Relaxed point defects in HfIrGa5 (P4/mmm)

Each is one defect in a periodic cell, named by the atoms that it adds and removes. Nearby atoms may have rearranged, and its site needn't be the most stable one. Unless it was free, the lattice is the bulk crystal's, which may come from another functional.

One interstitial H atom (Ga10HHf2Ir2), relaxed in r2SCAN with the lattice free:
15
Lattice="-4.2513 -4.3351 -0.0122 -8.5027 0 0 21.2567 -0.0188 -6.5019" pbc="T T T"
H 10.621 -3.872 -5.791
Ga 6.369 -4.203 -4.722
Ga 8.704 -2.212 -4.619
Ga 12.537 -2.212 -4.619
Ga 6.369 -0.712 -4.423
Ir 4.258 -0.055 -3.286
Ir 8.48 -0.055 -3.286
Ga 2.118 -0.092 -2.041
Ga -6.385 -4.218 -1.883
Ga -4.262 -2.198 -1.919
Ga -0.004 -2.198 -1.919
Ga -2.133 -1.897 -0.107
Hf -12.47 -4.271 -0.029
Hf -8.802 -4.271 -0.029
Ga -6.385 -2.31 -0.041
